Relaxed point defects in SbKLa2Te2 (P-3m1)

Each is one defect in a periodic cell, named by the atoms that it adds and removes. Nearby atoms may have rearranged, and its site needn't be the most stable one. Unless it was free, the lattice is the bulk crystal's, which may come from another functional.

Te in place of one La atom (K9La17Sb9Te19, charge +1), loosely relaxed in r2SCAN+rVV10:
54
Lattice="-13.9706 0 0 -6.9853 -12.0989 0 -6.9853 4.033 11.8718" pbc="T T T"
Sb -6.992 -12.01 0.041
Sb -13.972 -8.058 0.004
Sb -16.301 -4.03 0.006
Sb -11.641 -4.029 0.008
Sb -6.986 -4.043 0.016
Sb -9.31 0.003 0.009
Sb -4.669 0 0.01
Sb -18.687 -8.118 0.064
Sb -9.261 -8.121 0.058
Te -6.992 -9.41 1.53
La -16.269 -9.423 1.931
La -11.677 -9.424 1.931
La -13.97 -5.373 1.913
La -9.307 -5.364 1.939
La -4.662 -5.359 1.939
La -6.991 -1.351 1.905
La -11.622 -1.332 1.933
La -2.358 -1.341 1.931
Te -18.739 -10.668 3.52
Te -9.204 -10.67 3.516
Te -6.984 -6.845 3.542
Te -13.972 -10.782 3.723
Te -16.293 -6.719 3.679
Te -11.647 -6.722 3.676
Te -13.973 -2.678 3.667
Te -9.32 -2.685 3.7
Te -4.666 -2.68 3.708
K -23.265 -8.08 5.908
K -18.65 -8.076 5.91
K -20.961 -4.08 5.917
K -16.281 -4.038 5.948
K -11.668 -4.042 5.947
K -18.576 0.023 5.923
K -13.973 0.038 5.898
K -9.368 0.022 5.922
K -13.971 -8.054 5.952
Te -23.282 -5.361 8.205
Te -18.639 -5.356 8.205
Te -13.974 -5.379 8.25
Te -20.959 -1.353 8.236
Te -16.301 -1.346 8.216
Te -11.644 -1.347 8.212
Te -18.633 2.672 8.215
Te -13.973 2.69 8.211
Te -9.309 2.671 8.213
La -25.579 -6.738 9.945
La -16.34 -6.74 9.944
La -20.958 -6.725 9.984
La -23.287 -2.68 9.985
La -18.627 -2.677 9.989
La -13.971 -2.663 9.965
La -20.954 1.334 9.992
La -16.289 1.347 9.997
La -11.655 1.349 9.992

Te in place of one La atom (K9La17Sb9Te19, charge -1), relaxed in r2SCAN+rVV10:
54
Lattice="-13.9706 0 0 -6.9853 -12.0989 0 -6.9853 4.033 11.8718" pbc="T T T"
Sb -16.304 -12.085 0.02
Sb -11.647 -12.088 0.02
Sb -18.383 -7.984 0.021
Sb -13.968 -8.046 0.009
Sb -9.559 -8.005 0.02
Sb -6.987 -4.058 0.023
Sb -11.649 -4.002 0.001
Sb -2.322 -4 0.003
Sb -13.983 -0.138 0.009
Te -6.996 -9.38 0.523
La -13.973 -5.363 1.887
La -6.989 -1.354 1.901
La -16.281 -9.439 1.998
La -11.669 -9.447 2.003
La -9.288 -5.372 1.982
La -4.681 -5.37 1.979
La -11.606 -1.298 2
La -2.375 -1.301 2.001
Te -6.986 -6.68 3.635
Te -18.577 -10.768 3.669
Te -13.976 -10.816 3.75
Te -9.371 -10.768 3.673
Te -16.271 -6.694 3.711
Te -11.67 -6.696 3.707
Te -13.973 -2.688 3.696
Te -9.296 -2.679 3.716
Te -4.686 -2.676 3.72
K -23.233 -8.084 5.867
K -18.684 -8.084 5.867
K -20.961 -4.093 5.922
K -13.974 0.087 5.872
K -13.97 -8.084 5.951
K -16.3 -4.009 5.954
K -11.647 -4.013 5.953
K -18.558 0.021 5.953
K -9.39 0.018 5.95
Te -13.975 -5.39 8.15
Te -20.958 -1.336 8.121
Te -23.297 -5.383 8.216
Te -18.625 -5.38 8.214
Te -11.704 -1.35 8.25
Te -18.606 2.72 8.23
Te -13.973 2.708 8.235
Te -9.341 2.714 8.222
Te -16.242 -1.348 8.252
La -23.252 -2.643 9.922
La -18.663 -2.64 9.925
La -20.96 1.317 9.923
La -25.639 -6.68 10.012
La -20.96 -6.703 10.012
La -16.289 -6.69 10.001
La -16.29 1.349 10.014
La -11.654 1.346 10.014
La -13.972 -2.788 10.066

Te in place of one La atom (K9La17Sb9Te19, charge -3), loosely relaxed in r2SCAN+rVV10:
54
Lattice="-13.9706 0 0 -6.9853 -12.0989 0 -6.9853 4.033 11.8718" pbc="T T T"
Sb -13.969 -8.073 -0.001
Sb -11.616 -4.053 0.008
Sb -6.984 -4.051 0.013
Sb -2.355 -4.056 0.007
Sb -13.993 -0.207 0.024
Sb -9.299 -0.025 0.03
Sb -4.686 -0.027 0.022
Te -6.95 -8.614 0.576
La -9.246 -5.488 1.939
La -4.733 -5.495 1.939
La -13.975 -5.396 1.858
La -6.988 -1.392 1.918
La -11.668 -1.314 1.938
La -2.322 -1.32 1.936
La -16.248 -9.481 2.001
La -11.685 -9.482 1.995
Te -18.543 -10.799 3.678
Te -9.407 -10.811 3.689
Te -16.268 -6.725 3.705
Te -11.679 -6.727 3.701
Te -13.976 -2.739 3.702
Te -9.327 -2.734 3.67
Te -4.661 -2.741 3.671
Te -6.984 1.243 3.788
Te -6.996 -6.555 3.859
K -13.974 0.07 5.838
K -23.264 -8.114 5.889
K -18.659 -8.107 5.89
K -9.381 -0.005 5.947
K -13.969 -8.096 5.977
K -16.315 -4.052 5.956
K -11.635 -4.056 5.954
K -20.964 -3.996 5.991
K -18.565 -0.008 5.956
Te -20.952 -1.302 8.106
Te -23.321 -5.429 8.226
Te -18.603 -5.425 8.224
Te -13.972 -5.396 8.172
Te -16.254 -1.337 8.198
Te -11.687 -1.334 8.189
Te -13.973 2.68 8.224
Te -9.334 2.729 8.242
Te -18.613 2.734 8.252
La -23.228 -2.634 9.874
La -18.675 -2.642 9.891
La -20.965 -6.715 10.002
La -13.966 -2.739 10.05
La -20.956 1.345 9.992
La -16.31 1.34 10.011
La -11.636 1.337 10.011
La -16.223 -6.678 10.135
La -25.711 -6.669 10.159
Sb -25.139 -3.988 11.844
Sb -16.742 -4.006 11.854

Te in place of one La atom (K9La17Sb9Te19, charge -2, atomic moments summing to 0.5 μB), relaxed in r2SCAN+rVV10:
54
Lattice="-13.9706 0 0 -6.9853 -12.0989 0 -6.9853 4.033 11.8718" pbc="T T T"
Sb -13.973 -8.06 0.009
Sb -18.253 -8.011 0.003
Sb -9.678 -8.026 0.002
Sb -6.985 -4.078 0.032
Sb -11.632 -4.021 0.007
Sb -2.339 -4.025 0.006
Sb -13.987 -0.137 0.019
Sb -9.304 -0.012 0.025
Sb -4.678 -0.015 0.021
Te -6.966 -9.044 0.501
La -13.972 -5.38 1.868
La -6.988 -1.382 1.911
La -16.261 -9.466 2
La -11.679 -9.468 1.997
La -9.289 -5.42 1.969
La -4.685 -5.416 1.973
La -11.636 -1.302 1.97
La -2.346 -1.307 1.968
Te -18.559 -10.786 3.676
Te -9.386 -10.789 3.678
Te -16.263 -6.715 3.712
Te -11.681 -6.717 3.709
Te -6.99 -6.623 3.722
Te -13.973 -2.713 3.695
Te -9.316 -2.706 3.701
Te -4.667 -2.704 3.705
Te -6.986 1.251 3.774
K -23.243 -8.102 5.876
K -18.676 -8.099 5.877
K -13.974 0.073 5.856
K -13.97 -8.101 5.971
K -20.962 -4.049 5.955
K -16.299 -4.035 5.958
K -11.648 -4.039 5.957
K -18.553 0.003 5.964
K -9.392 0.002 5.961
Te -20.958 -1.312 8.121
Te -23.305 -5.406 8.215
Te -18.618 -5.4 8.213
Te -13.973 -5.4 8.161
Te -16.235 -1.353 8.236
Te -11.712 -1.352 8.228
Te -18.601 2.724 8.246
Te -13.972 2.692 8.234
Te -9.344 2.72 8.24
La -23.244 -2.636 9.898
La -18.671 -2.637 9.909
La -20.961 -6.708 10.009
La -20.955 1.346 9.969
La -16.292 1.334 10.016
La -11.651 1.331 10.015
La -25.66 -6.669 10.078
La -16.267 -6.676 10.068
La -13.968 -2.8 10.094

Sb in place of one K atom (K8La18Sb10Te18, charge +2), relaxed in r2SCAN+rVV10:
54
Lattice="-13.9706 0 0 -6.9853 -12.0989 0 -6.9853 4.033 11.8718" pbc="T T T"
Sb -13.979 -8.073 0.004
Sb -13.976 -0.015 0.015
La -16.345 -9.433 1.938
La -11.616 -9.437 1.931
La -6.995 -9.442 1.936
La -9.313 -5.384 1.901
La -4.672 -5.379 1.9
La -13.981 -5.349 1.933
La -11.66 -1.35 1.929
La -6.993 -1.359 1.901
La -2.325 -1.342 1.929
Te -13.977 -10.743 3.631
Te -16.297 -6.73 3.64
Te -11.66 -6.734 3.634
Te -18.675 -10.802 3.743
Te -9.288 -10.789 3.731
Te -6.991 -6.731 3.66
Te -9.315 -2.698 3.659
Te -4.667 -2.694 3.66
Te -13.977 -2.63 3.779
K -13.977 -8.073 5.941
K -9.359 -8.05 5.898
K -18.6 -8.05 5.902
K -16.326 -4.097 5.907
K -11.631 -4.104 5.898
K -6.994 -4.045 5.93
K -9.258 0.013 5.895
K -4.717 0.016 5.897
Sb -13.966 -0.057 6.486
Te -11.799 -1.256 7.991
Te -16.15 -1.245 7.997
Te -13.984 2.47 7.999
Te -23.277 -5.385 8.228
Te -18.652 -5.391 8.226
Te -13.978 -5.36 8.204
Te -20.962 -1.379 8.23
Te -18.619 2.67 8.207
Te -9.337 2.668 8.205
La -25.634 -6.738 9.976
La -20.965 -6.684 10.032
La -16.293 -6.74 9.977
La -23.25 -2.734 10.033
La -18.678 -2.744 10.03
La -13.984 -2.745 10.04
La -20.963 1.34 9.974
La -16.351 1.366 10.042
La -11.613 1.367 10.037
Sb -13.977 -0.007 11.825
Sb -23.285 -8.064 11.864
Sb -16.309 -4.035 11.856
Sb -11.648 -4.033 11.858
Sb -18.638 -0.031 11.861
Sb -9.321 -0.021 11.862
Sb -11.657 4.028 11.861

Sb in place of one K atom (K8La18Sb10Te18, charge -2), loosely relaxed in r2SCAN+rVV10:
54
Lattice="-13.9706 0 0 -6.9853 -12.0989 0 -6.9853 4.033 11.8718" pbc="T T T"
Sb -6.995 -4.036 0.037
Sb -13.981 -8.07 0.079
La -16.356 -9.436 1.88
La -11.6 -9.423 1.884
La -6.993 -9.429 1.878
La -9.322 -5.378 1.855
La -4.663 -5.378 1.856
La -13.977 -5.325 1.883
La -11.653 -1.349 1.868
La -6.993 -1.348 1.852
La -2.332 -1.345 1.87
Te -18.646 -10.779 3.643
Te -9.311 -10.78 3.645
Te -13.976 -10.737 3.626
Te -6.991 -6.725 3.644
Te -13.976 -2.656 3.624
Te -16.303 -6.716 3.656
Te -11.651 -6.709 3.665
Te -9.316 -2.691 3.652
Te -4.668 -2.692 3.651
K -18.628 -8.088 5.891
K -13.977 -8.062 5.921
K -9.311 -8.095 5.895
K -20.965 -4.039 5.947
K -16.256 -3.965 5.927
K -11.707 -3.945 5.931
K -9.262 0.048 5.852
K -4.717 0.042 5.855
Sb -14.012 -0.721 7.444
Te -20.934 -9.111 8.158
Te -23.305 -5.376 8.197
Te -18.627 -5.376 8.196
Te -13.977 -5.393 8.176
Te -20.963 -1.356 8.195
Te -16.75 -1.395 8.177
Te -11.219 -1.358 8.167
Te -18.618 2.679 8.18
Te -9.325 2.683 8.183
La -16.17 1.279 9.829
La -11.77 1.293 9.846
La -13.986 -2.639 9.9
La -20.96 1.314 9.946
La -25.615 -6.729 9.955
La -20.973 -6.681 10.037
La -16.317 -6.725 9.954
La -18.704 -2.752 10.096
La -23.237 -2.747 10.081
Sb -13.98 -8.076 11.833
Sb -18.603 0.019 11.848
Sb -16.312 4.001 11.841
Sb -11.647 4.011 11.848
Sb -16.301 -4.049 11.863
Sb -11.657 -4.048 11.859
Sb -9.35 0.016 11.85

Sb in place of one K atom (K8La18Sb10Te18, charge +1, atomic moments summing to 0.4 μB), loosely relaxed in r2SCAN+rVV10:
54
Lattice="-13.9706 0 0 -6.9853 -12.0989 0 -6.9853 4.033 11.8718" pbc="T T T"
Sb -13.979 -8.076 0.009
Sb -0.008 -0.014 0.002
La -16.326 -9.43 1.932
La -11.633 -9.431 1.93
La -6.993 -9.419 1.885
La -13.979 -5.358 1.922
La -9.321 -5.39 1.89
La -4.667 -5.386 1.889
La -6.991 -1.362 1.901
La -11.664 -1.34 1.916
La -2.321 -1.335 1.924
Te -18.713 -10.799 3.735
Te -13.98 -10.77 3.668
Te -9.25 -10.785 3.727
Te -16.296 -6.732 3.658
Te -11.662 -6.733 3.658
Te -6.992 -6.731 3.657
Te -9.326 -2.701 3.66
Te -4.655 -2.7 3.662
Te -13.973 -2.629 3.764
K -18.611 -8.059 5.899
K -9.349 -8.055 5.897
K -16.307 -4.073 5.923
K -11.645 -4.076 5.921
K -6.992 -4.043 5.918
K -9.317 -0.005 5.913
K -4.667 0 5.912
K -13.979 -8.082 5.951
Sb -13.975 0.046 6.385
Te -16.125 -1.265 8.048
Te -13.981 2.489 8.006
Te -11.83 -1.272 8.053
Te -23.273 -5.388 8.216
Te -18.654 -5.39 8.215
Te -13.979 -5.379 8.212
Te -20.963 -1.362 8.205
Te -18.613 2.669 8.21
Te -9.345 2.669 8.209
La -25.624 -6.737 9.987
La -20.963 -6.689 10.033
La -16.304 -6.737 9.987
La -23.254 -2.72 10.005
La -18.675 -2.723 10.007
La -13.977 -2.744 10.048
La -20.964 1.34 9.976
La -16.34 1.329 10.032
La -11.619 1.33 10.031
Sb -25.588 -4.042 11.866
Sb -16.339 -4.041 11.863
Sb -23.282 -0.015 11.865
Sb -18.645 -0.021 11.861
Sb -13.98 -0.011 11.855
Sb -16.289 4.02 11.864
Sb -11.662 4.019 11.864

Sb in place of one K atom (K8La18Sb10Te18, charge -1, atomic moments summing to 0.5 μB), loosely relaxed in r2SCAN+rVV10:
54
Lattice="-13.9706 0 0 -6.9853 -12.0989 0 -6.9853 4.033 11.8718" pbc="T T T"
Sb -13.982 -8.08 0.047
Sb -6.993 -4.032 0.054
La -16.366 -9.436 1.881
La -11.597 -9.43 1.884
La -6.993 -9.438 1.884
La -9.321 -5.384 1.875
La -4.662 -5.385 1.875
La -13.976 -5.339 1.9
La -11.661 -1.354 1.877
La -2.323 -1.35 1.881
La -6.992 -1.341 1.867
Te -18.652 -10.785 3.642
Te -9.309 -10.782 3.642
Te -13.98 -10.726 3.618
Te -6.99 -6.734 3.649
Te -13.976 -2.665 3.645
Te -9.314 -2.689 3.648
Te -4.669 -2.691 3.646
Te -16.302 -6.73 3.653
Te -11.65 -6.726 3.66
K -9.26 0.048 5.85
K -4.727 0.044 5.849
K -18.625 -8.102 5.888
K -13.975 -8.057 5.935
K -9.316 -8.107 5.892
K -16.282 -4.001 5.899
K -11.674 -3.992 5.902
K -6.992 -4.04 5.937
Sb -14.01 -0.415 7.452
Te -20.939 -9.261 8.14
Te -16.696 -1.386 8.134
Te -11.28 -1.353 8.133
Te -23.296 -5.391 8.195
Te -18.634 -5.393 8.193
Te -13.977 -5.342 8.18
Te -20.966 -1.368 8.193
Te -18.613 2.672 8.192
Te -9.33 2.677 8.195
La -25.626 -6.727 9.95
La -16.304 -6.722 9.949
La -13.987 -2.577 9.89
La -20.96 1.311 9.944
La -16.231 1.284 9.924
La -11.709 1.298 9.937
La -20.967 -6.709 10.013
La -23.243 -2.752 10.059
La -18.697 -2.758 10.07
Sb -16.281 -4.031 11.841
Sb -11.68 -4.029 11.835
Sb -16.314 4.008 11.839
Sb -11.64 4.015 11.845
Sb -6.994 4.018 11.831
Sb -18.617 -0.003 11.853
Sb -9.332 -0.004 11.857

K in place of one Te atom (K10La18Sb9Te17, charge +3), relaxed in r2SCAN+rVV10:
54
Lattice="-13.9706 0 0 -6.9853 -12.0989 0 -6.9853 4.033 11.8718" pbc="T T T"
Sb -18.62 -8.06 0.025
Sb -9.324 -8.059 0.024
Sb -13.962 -8.046 0.032
Sb -16.275 -4.042 0.028
Sb -11.668 -4.048 0.017
Sb -6.992 -4.008 0.002
Sb -13.978 -0.013 0.026
Sb -9.294 -0.015 0
Sb -4.677 -0.012 0.018
La -13.962 -5.38 1.847
La -16.312 -9.417 1.936
La -11.619 -9.42 1.946
La -6.981 -9.408 1.857
La -9.306 -5.387 1.944
La -4.674 -5.386 1.936
La -11.645 -1.329 1.941
La -6.988 -1.346 1.957
La -2.32 -1.322 1.951
Te -16.218 -6.67 3.57
Te -11.71 -6.676 3.597
Te -13.965 -2.776 3.591
Te -13.97 -10.728 3.691
Te -9.332 -2.7 3.693
Te -4.637 -2.697 3.69
Te -18.645 -10.738 3.767
Te -9.255 -10.709 3.801
Te -6.986 -6.761 3.778
K -18.152 -7.782 5.832
K -9.755 -7.812 5.865
K -13.982 -0.531 5.854
K -20.885 -9.4 6.036
K -13.969 -8.063 5.964
K -16.303 -4.03 5.965
K -11.639 -4.036 5.971
K -6.99 -3.995 5.966
K -9.28 -0.021 5.961
K -4.687 -0.016 5.965
Te -18.697 -5.452 8.234
Te -23.236 -5.436 8.249
Te -13.981 -5.38 8.233
Te -16.278 -1.274 8.244
Te -11.665 -1.258 8.24
Te -18.56 2.67 8.246
Te -9.413 2.668 8.231
Te -20.961 -1.345 8.253
La -25.622 -6.721 10.01
La -16.307 -6.725 10.014
La -23.296 -2.7 9.968
La -18.616 -2.707 9.96
La -13.968 -2.698 10.012
La -20.963 1.362 9.967
La -20.961 -6.559 10.18
La -16.451 1.253 10.177
La -11.501 1.259 10.187

K in place of one Te atom (K10La18Sb9Te17, charge +2, atomic moments summing to 0.3 μB), loosely relaxed in r2SCAN+rVV10:
54
Lattice="-13.9706 0 0 -6.9853 -12.0989 0 -6.9853 4.033 11.8718" pbc="T T T"
Sb -18.622 -8.062 0.037
Sb -9.315 -8.063 0.038
Sb -6.985 -4.025 0.022
Sb -13.971 -0.005 0.039
Sb -9.311 -0.004 0.029
Sb -4.661 -0.004 0.032
La -13.969 -5.378 1.769
La -16.307 -9.422 1.931
La -11.634 -9.424 1.932
La -6.981 -9.409 1.889
La -9.293 -5.38 1.932
La -4.672 -5.379 1.928
La -11.636 -1.33 1.935
La -6.989 -1.342 1.94
La -2.338 -1.334 1.93
Te -16.21 -6.665 3.567
Te -11.725 -6.667 3.573
Te -13.97 -2.792 3.58
Te -13.971 -10.743 3.694
Te -9.324 -2.694 3.694
Te -4.65 -2.694 3.692
Te -18.669 -10.728 3.805
Te -9.262 -10.73 3.802
Te -6.979 -6.772 3.805
K -18.147 -7.781 5.89
K -9.772 -7.8 5.891
K -13.978 -0.545 5.891
K -13.967 -8.074 5.958
K -20.957 -3.995 5.972
K -16.306 -4.028 5.957
K -11.636 -4.033 5.959
K -18.657 -0.015 5.976
K -9.287 -0.014 5.977
K -20.929 -9.413 6.203
Te -23.244 -5.41 8.248
Te -18.667 -5.412 8.245
Te -13.974 -5.38 8.223
Te -16.288 -1.3 8.247
Te -11.653 -1.296 8.247
Te -18.587 2.678 8.242
Te -9.358 2.678 8.241
Te -20.958 -1.35 8.258
La -25.616 -6.719 10.018
La -16.298 -6.722 10.019
La -23.294 -2.691 9.988
La -18.621 -2.692 9.991
La -13.967 -2.699 10.02
La -20.959 1.347 9.995
La -20.956 -6.702 10.077
La -16.32 1.331 10.081
La -11.622 1.331 10.081
Sb -20.955 -4.08 11.86
Sb -18.59 0.025 11.856
Sb -9.349 0.025 11.857

K in place of one Sb atom (K10La18Sb8Te18, charge +4), relaxed in r2SCAN+rVV10:
54
Lattice="-13.9706 0 0 -6.9853 -12.0989 0 -6.9853 4.033 11.8718" pbc="T T T"
Sb -6.986 -4.037 0.003
La -16.279 -9.4 1.924
La -11.661 -9.404 1.921
La -13.97 -5.389 1.916
La -9.326 -5.384 1.865
La -4.646 -5.38 1.867
La -6.983 -1.339 1.87
La -6.984 -9.119 2.082
La -11.385 -1.484 2.07
La -2.589 -1.49 2.072
Te -18.712 -10.801 3.545
Te -9.227 -10.805 3.54
Te -13.971 -2.579 3.533
Te -13.969 -10.781 3.672
Te -16.313 -6.706 3.669
Te -11.628 -6.711 3.666
Te -9.226 -2.744 3.748
Te -6.985 -6.612 3.75
Te -4.743 -2.743 3.753
K -6.986 -4.029 5.839
K -18.588 -8.13 5.938
K -13.971 -8.07 5.931
K -9.353 -8.133 5.937
K -16.217 -4.026 5.936
K -11.723 -4.029 5.934
K -18.583 0.062 5.937
K -9.355 0.061 5.937
K -13.97 0.002 5.952
Te -23.116 -5.272 8.033
Te -18.799 -5.27 8.036
Te -20.954 -1.549 8.041
Te -16.31 -1.354 8.219
Te -11.63 -1.355 8.216
Te -13.971 2.711 8.21
Te -13.971 -5.534 8.402
Te -18.754 2.758 8.399
Te -9.191 2.757 8.397
La -25.234 -6.508 9.733
La -16.678 -6.509 9.731
La -20.957 0.913 9.731
La -20.955 -6.724 9.991
La -23.289 -2.68 9.996
La -18.619 -2.685 9.998
La -13.97 -2.685 9.968
La -16.285 1.339 9.966
La -11.658 1.337 9.966
K -13.973 -8.051 11.373
Sb -23.344 -8.053 11.863
Sb -18.565 -8.054 11.862
Sb -25.636 -4.104 11.867
Sb -16.273 -4.106 11.867
Sb -20.955 -4.03 11.866
Sb -23.24 0.06 11.862
Sb -18.671 0.059 11.862

K in place of one Sb atom (K10La18Sb8Te18, charge +3, atomic moments summing to 0.4 μB), relaxed in r2SCAN+rVV10:
54
Lattice="-13.9706 0 0 -6.9853 -12.0989 0 -6.9853 4.033 11.8718" pbc="T T T"
Sb -6.985 -4.035 0.001
La -16.286 -9.405 1.917
La -11.654 -9.405 1.913
La -13.971 -5.386 1.912
La -9.321 -5.382 1.868
La -4.65 -5.381 1.868
La -6.986 -1.339 1.87
La -11.439 -1.454 2.045
La -2.532 -1.458 2.046
La -6.98 -9.18 2.058
Te -18.689 -10.788 3.584
Te -9.245 -10.79 3.576
Te -13.97 -2.603 3.565
Te -13.968 -10.773 3.67
Te -16.311 -6.71 3.668
Te -11.63 -6.712 3.667
Te -6.984 -6.637 3.73
Te -9.245 -2.728 3.724
Te -4.726 -2.728 3.725
K -6.987 -4.029 5.834
K -18.594 -8.12 5.94
K -13.97 -8.069 5.931
K -9.349 -8.12 5.94
K -16.234 -4.03 5.936
K -11.709 -4.032 5.935
K -13.97 0.002 5.948
K -18.593 0.054 5.937
K -9.346 0.053 5.936
Te -23.127 -5.281 8.054
Te -18.789 -5.282 8.052
Te -20.956 -1.531 8.056
Te -16.308 -1.352 8.212
Te -11.632 -1.353 8.21
Te -13.97 2.703 8.208
Te -13.972 -5.51 8.377
Te -18.735 2.746 8.369
Te -9.211 2.744 8.361
La -25.262 -6.524 9.761
La -16.652 -6.525 9.757
La -20.956 0.945 9.758
La -20.955 -6.726 9.997
La -23.291 -2.684 10.002
La -18.619 -2.686 10.003
La -13.971 -2.683 9.975
La -16.288 1.34 9.971
La -11.652 1.338 9.971
K -13.976 -8.053 11.351
Sb -23.323 -8.056 11.865
Sb -18.585 -8.059 11.866
Sb -25.629 -4.081 11.868
Sb -16.281 -4.082 11.87
Sb -20.955 -4.03 11.87
Sb -23.255 0.04 11.865
Sb -18.655 0.039 11.866

K in place of one La atom (K10La17Sb9Te18, charge -2), relaxed in r2SCAN+rVV10:
54
Lattice="-13.9706 0 0 -6.9853 -12.0989 0 -6.9853 4.033 11.8718" pbc="T T T"
La -16.344 -9.414 1.897
La -11.599 -9.413 1.9
La -13.974 -5.378 1.855
La -9.295 -5.412 1.893
La -4.682 -5.414 1.894
La -11.662 -1.308 1.893
La -6.987 -1.347 1.896
La -2.322 -1.302 1.896
K -20.958 -9.407 1.997
Te -13.972 -10.749 3.644
Te -9.319 -2.689 3.645
Te -4.655 -2.691 3.646
Te -16.283 -6.712 3.669
Te -11.661 -6.71 3.67
Te -6.988 -6.533 3.749
Te -13.974 -2.704 3.664
Te -11.49 1.253 3.75
Te -2.484 1.257 3.755
K -18.656 -8.08 5.882
K -13.972 -8.078 5.933
K -9.288 -8.079 5.884
K -16.311 -4.025 5.931
K -11.634 -4.024 5.93
K -13.973 0.028 5.886
K -6.988 -3.985 5.953
K -9.276 -0.021 5.952
K -4.698 -0.021 5.953
Te -23.291 -5.398 8.187
Te -18.625 -5.398 8.188
Te -13.972 -5.375 8.198
Te -20.959 -1.342 8.185
Te -16.28 -1.337 8.19
Te -11.665 -1.337 8.189
Te -18.614 2.703 8.189
Te -13.972 2.688 8.196
Te -9.331 2.704 8.189
La -25.636 -6.707 10.024
La -20.959 -6.715 9.97
La -16.281 -6.706 10.021
La -23.295 -2.694 9.969
La -18.622 -2.694 9.969
La -13.972 -2.714 10.026
La -16.305 1.341 9.972
La -11.639 1.34 9.972
La -20.959 1.352 9.97
Sb -16.367 -3.99 11.814
Sb -11.577 -3.991 11.814
Sb -6.989 3.955 11.815
Sb -23.276 -8.069 11.859
Sb -18.64 -8.066 11.858
Sb -20.956 -4.041 11.863
Sb -18.623 0.004 11.859
Sb -13.973 0.008 11.86
Sb -9.322 0.006 11.861

La in place of one Te atom (K9La19Sb9Te17, charge +1, atomic moments summing to 0.9 μB), relaxed in r2SCAN+rVV10:
54
Lattice="-13.9706 0 0 -6.9853 -12.0989 0 -6.9853 4.033 11.8718" pbc="T T T"
Sb -13.965 -7.962 0.038
Sb -16.2 -4.083 0.023
Sb -11.744 -4.09 0.019
La -6.983 -9.408 1.825
La -16.318 -9.397 1.865
La -11.618 -9.4 1.862
La -9.303 -5.399 1.855
La -4.659 -5.403 1.858
La -11.653 -1.334 1.854
La -6.982 -1.335 1.932
La -2.306 -1.332 1.857
La -13.968 -5.366 1.997
Te -18.635 -10.751 3.624
Te -13.967 -10.723 3.622
Te -9.303 -10.749 3.629
Te -6.983 -6.732 3.63
Te -9.335 -2.71 3.61
Te -4.626 -2.706 3.61
Te -16.339 -6.742 3.66
Te -11.599 -6.742 3.66
Te -13.964 -2.63 3.684
K -18.636 -8.069 5.905
K -13.971 -8.055 5.893
K -9.303 -8.062 5.911
K -16.288 -4.042 5.893
K -11.646 -4.04 5.894
K -6.984 -4.014 5.874
K -13.966 0.016 5.915
K -9.301 -0.018 5.871
K -4.665 -0.014 5.869
Te -18.61 -5.36 8.117
Te -23.302 -5.349 8.125
Te -16.301 -1.374 8.112
Te -11.636 -1.376 8.121
Te -18.645 2.694 8.108
Te -9.299 2.691 8.109
Te -13.969 -5.383 8.162
Te -20.95 -1.339 8.167
La -25.606 -6.735 9.908
La -16.305 -6.733 9.911
La -23.284 -2.69 9.918
La -18.618 -2.69 9.916
La -13.974 -2.687 9.908
La -20.954 1.354 9.923
La -20.95 -6.347 10.013
La -16.611 1.158 10.009
La -11.325 1.156 10.01
La -13.968 2.698 10.094
Sb -23.272 -8.078 11.801
Sb -18.639 -8.076 11.787
Sb -13.967 -8.065 11.809
Sb -16.298 -4.035 11.814
Sb -11.639 -4.034 11.813
Sb -13.975 0.02 11.807

La in place of one Te atom (K9La19Sb9Te17, charge +3, atomic moments summing to 0.9 μB), loosely relaxed in r2SCAN+rVV10:
54
Lattice="-13.9706 0 0 -6.9853 -12.0989 0 -6.9853 4.033 11.8718" pbc="T T T"
Sb -14.003 -7.97 0.023
Sb -16.15 -4.135 0.088
La -16.362 -9.418 1.896
La -11.662 -9.414 1.891
La -7.023 -9.423 1.851
La -9.338 -5.408 1.896
La -4.689 -5.436 1.909
La -11.678 -1.364 1.905
La -7.053 -1.374 1.865
La -2.327 -1.361 1.914
La -13.858 -5.364 1.96
Te -14.005 -10.77 3.599
Te -9.346 -10.764 3.635
Te -16.219 -6.681 3.574
Te -9.351 -2.714 3.632
Te -4.693 -2.704 3.592
Te -18.695 -10.767 3.664
Te -11.608 -6.778 3.7
Te -7.025 -6.759 3.664
Te -14 -2.68 3.681
K -18.433 -7.944 5.485
K -13.992 -8.115 5.911
K -9.355 -8.07 5.919
K -16.354 -4.028 5.908
K -11.666 -4.019 5.923
K -7.04 -4.031 5.885
K -14.038 -0.086 5.858
K -9.33 -0.051 5.875
K -4.712 -0.02 5.883
Te -23.341 -5.385 8.144
Te -14.011 -5.389 8.137
Te -18.735 -5.546 8.185
Te -20.984 -1.365 8.177
Te -16.331 -1.308 8.175
Te -11.702 -1.266 8.168
Te -9.519 2.645 8.161
Te -18.629 2.66 8.177
La -19.499 -8.58 8.64
La -11.693 -6.729 9.935
La -18.644 -2.673 9.938
La -14.008 -2.702 9.937
La -9.357 -2.713 9.922
La -20.946 1.313 9.943
La -16.202 -6.675 10.006
La -16.354 1.328 9.999
La -21.218 -6.473 10.203
La -11.443 0.994 10.339
Sb -18.724 -8.108 11.695
Sb -16.35 -4.043 11.828
Sb -11.673 -4.039 11.831
Sb -18.616 0.003 11.823
Sb -7.019 3.987 11.837
Sb -14.031 -0.047 11.862
Sb -16.395 4.01 11.871
